Relaxed structures from a DFT study of WC (P-6m2); WC-type structure, in shear on (0001) along [1-100]

They can include metastable forms, forms that only their symmetry keeps from distorting, and reference structures, such as a clean host or a free molecule. Many lattices were held, and may come from another functional.

The crystal (WC), relaxed in r2SCAN with its shear strain held at 1.4% and its other strains free:
{"group": "Cm", "cell": {"a": 5.043, "b": 2.912, "c": 2.836, "beta": 90.8}, "sites": [["C", "2a", 0.3334, 0, 0.5], ["W", "2a", 0.5, 0.5, 0]]}

The crystal (WC), relaxed in r2SCAN with its shear strain held at 3.5% and its other strains free:
{"group": "Cm", "cell": {"a": 5.045, "b": 2.913, "c": 2.839, "beta": 92.0}, "sites": [["C", "2a", 0.3336, 0, 0.5], ["W", "2a", 0.4998, 0.5, 0]]}

The crystal (WC), relaxed in r2SCAN with its shear strain held at 7% and its other strains free:
{"group": "Cm", "cell": {"a": 5.047, "b": 2.915, "c": 2.848, "beta": 94.0}, "sites": [["C", "2a", 0.3343, 0, 0.4998], ["W", "2a", 0.4991, 0.5, 0.0002]]}

The crystal (WC), relaxed in r2SCAN with its shear strain held at 10.5% and its other strains free:
{"group": "Cm", "cell": {"a": 5.054, "b": 2.918, "c": 2.863, "beta": 95.97}, "sites": [["C", "2a", 0.1642, 0.5, 0.5014], ["W", "2a", 0.0024, 0, 0.9986]]}

The crystal (WC), relaxed in r2SCAN with its shear strain held at 14% and its other strains free:
{"group": "Cm", "cell": {"a": 5.075, "b": 2.915, "c": 2.882, "beta": 97.92}, "sites": [["C", "2a", 0.1615, 0.5, 0.5058], ["W", "2a", 0.0051, 0, 0.9942]]}

The crystal (WC), relaxed in r2SCAN with its shear strain held at 17.5% and its other strains free:
{"group": "Cm", "cell": {"a": 5.12, "b": 2.905, "c": 2.906, "beta": 99.83}, "sites": [["C", "2a", 0.3423, 0, 0.4869], ["W", "2a", 0.4911, 0.5, 0.0131]]}

The crystal (WC), relaxed in r2SCAN with its shear strain held at 21% and its other strains free:
{"group": "Cm", "cell": {"a": 5.178, "b": 2.895, "c": 2.93, "beta": 101.72}, "sites": [["C", "2a", 0.3457, 0, 0.4802], ["W", "2a", 0.4876, 0.5, 0.0198]]}

The crystal (WC), relaxed in r2SCAN with its shear strain held at 12.25% and its other strains free:
{"group": "Cm", "cell": {"a": 5.064, "b": 2.916, "c": 2.872, "beta": 96.95}, "sites": [["C", "2a", 0.163, 0.5, 0.5034], ["W", "2a", 0.0036, 0, 0.9966]]}

The crystal (WC), relaxed in r2SCAN with its shear strain held at 15.56% and its other strains free:
{"group": "Cm", "cell": {"a": 5.092, "b": 2.911, "c": 2.893, "beta": 98.77}, "sites": [["C", "2a", 0.1599, 0.5, 0.5088], ["W", "2a", 0.0067, 0, 0.9912]]}

The crystal (WC), relaxed in PBEsol with its shear strain held at 1.4% and its other strains free:
{"group": "Cm", "cell": {"a": 5.022, "b": 2.9, "c": 2.828, "beta": 90.8}, "sites": [["C", "2a", 0.3334, 0, 0.5], ["W", "2a", 0.5, 0.5, 0]]}

The crystal (WC), relaxed in PBEsol with its shear strain held at 3.5% and its other strains free:
{"group": "Cm", "cell": {"a": 5.023, "b": 2.9, "c": 2.831, "beta": 92.0}, "sites": [["C", "2a", 0.3336, 0, 0.5], ["W", "2a", 0.4998, 0.5, 0]]}

The crystal (WC), relaxed in PBEsol with its shear strain held at 7% and its other strains free:
{"group": "Cm", "cell": {"a": 5.024, "b": 2.903, "c": 2.841, "beta": 94.0}, "sites": [["C", "2a", 0.3343, 0, 0.4998], ["W", "2a", 0.499, 0.5, 0.0002]]}

The crystal (WC), relaxed in PBEsol with its shear strain held at 10.5% and its other strains free:
{"group": "Cm", "cell": {"a": 5.029, "b": 2.906, "c": 2.856, "beta": 95.97}, "sites": [["C", "2a", 0.3359, 0, 0.4986], ["W", "2a", 0.4975, 0.5, 0.0014]]}

The crystal (WC), relaxed in PBEsol with its shear strain held at 14% and its other strains free:
{"group": "Cm", "cell": {"a": 5.047, "b": 2.905, "c": 2.875, "beta": 97.92}, "sites": [["C", "2a", 0.1615, 0.5, 0.5052], ["W", "2a", 0.0052, 0, 0.9948]]}

The crystal (WC), relaxed in PBEsol with its shear strain held at 17.5% and its other strains free:
{"group": "Cm", "cell": {"a": 5.083, "b": 2.898, "c": 2.898, "beta": 99.83}, "sites": [["C", "2a", 0.3425, 0, 0.4882], ["W", "2a", 0.4909, 0.5, 0.0118]]}

The crystal (WC), relaxed in PBEsol with its shear strain held at 21% and its other strains free:
{"group": "Cm", "cell": {"a": 5.138, "b": 2.89, "c": 2.921, "beta": 101.73}, "sites": [["C", "2a", 0.3461, 0, 0.4817], ["W", "2a", 0.4872, 0.5, 0.0183]]}

The crystal (WC), relaxed in PBEsol with its shear strain held at 12.25% and its other strains free:
{"group": "Cm", "cell": {"a": 5.037, "b": 2.906, "c": 2.865, "beta": 96.95}, "sites": [["C", "2a", 0.1629, 0.5, 0.5031], ["W", "2a", 0.0037, 0, 0.9969]]}

The crystal (WC), relaxed in PBEsol with its shear strain held at 15.66% and its other strains free:
{"group": "Cm", "cell": {"a": 5.062, "b": 2.902, "c": 2.886, "beta": 98.83}, "sites": [["C", "2a", 0.1597, 0.5, 0.5081], ["W", "2a", 0.0069, 0, 0.9919]]}

The crystal (WC), relaxed in RPBE with its shear strain held at 1.4% and its other strains free:
{"group": "Cm", "cell": {"a": 5.081, "b": 2.934, "c": 2.858, "beta": 90.8}, "sites": [["C", "2a", 0.3334, 0, 0.5], ["W", "2a", 0.5, 0.5, 0]]}

The crystal (WC), relaxed in RPBE with its shear strain held at 3.5% and its other strains free:
{"group": "Cm", "cell": {"a": 5.082, "b": 2.934, "c": 2.86, "beta": 92.0}, "sites": [["C", "2a", 0.3336, 0, 0.5], ["W", "2a", 0.4998, 0.5, 0]]}

The crystal (WC), relaxed in RPBE with its shear strain held at 7% and its other strains free:
{"group": "Cm", "cell": {"a": 5.085, "b": 2.937, "c": 2.869, "beta": 94.0}, "sites": [["C", "2a", 0.3343, 0, 0.4998], ["W", "2a", 0.499, 0.5, 0.0002]]}

The crystal (WC), relaxed in RPBE with its shear strain held at 10.5% and its other strains free:
{"group": "Cm", "cell": {"a": 5.092, "b": 2.94, "c": 2.885, "beta": 95.97}, "sites": [["C", "2a", 0.3358, 0, 0.4986], ["W", "2a", 0.4975, 0.5, 0.0014]]}

The crystal (WC), relaxed in RPBE with its shear strain held at 14% and its other strains free:
{"group": "Cm", "cell": {"a": 5.114, "b": 2.937, "c": 2.904, "beta": 97.92}, "sites": [["C", "2a", 0.1614, 0.5, 0.5058], ["W", "2a", 0.0053, 0, 0.9942]]}

The crystal (WC), relaxed in RPBE with its shear strain held at 17.5% and its other strains free:
{"group": "Cm", "cell": {"a": 5.159, "b": 2.928, "c": 2.928, "beta": 99.83}, "sites": [["C", "2a", 0.1575, 0.5, 0.5131], ["W", "2a", 0.0091, 0, 0.9869]]}

The crystal (WC), relaxed in RPBE with its shear strain held at 21% and its other strains free:
{"group": "Cm", "cell": {"a": 5.22, "b": 2.919, "c": 2.951, "beta": 101.73}, "sites": [["C", "2a", 0.346, 0, 0.4802], ["W", "2a", 0.4873, 0.5, 0.0198]]}

The crystal (WC), relaxed in RPBE with its shear strain held at 12.25% and its other strains free:
{"group": "Cm", "cell": {"a": 5.102, "b": 2.939, "c": 2.894, "beta": 96.95}, "sites": [["C", "2a", 0.1629, 0.5, 0.5035], ["W", "2a", 0.0038, 0, 0.9965]]}

The crystal (WC), relaxed in RPBE with its shear strain held at 15.4% and its other strains free:
{"group": "Cm", "cell": {"a": 5.129, "b": 2.934, "c": 2.914, "beta": 98.69}, "sites": [["C", "2a", 0.1599, 0.5, 0.5085], ["W", "2a", 0.0067, 0, 0.9915]]}
